Relaxed crystal structures

TbCr2Si2 (I4/mmm), relaxed in r2SCAN:
{"group": "I4/mmm", "cell": {"a": 3.986, "c": 10.701}, "sites": [["Tb", "2a", 0, 0, 0], ["Cr", "4d", 0, 0.5, 0.25], ["Si", "4e", 0, 0, 0.3885]]}
